Relaxed crystal structures

TiC (Pm-3m), relaxed in r2SCAN:
{"group": "Pm-3m", "cell": {"a": 2.709}, "sites": [["Ti", "1a", 0, 0, 0], ["C", "1b", 0.5, 0.5, 0.5]]}
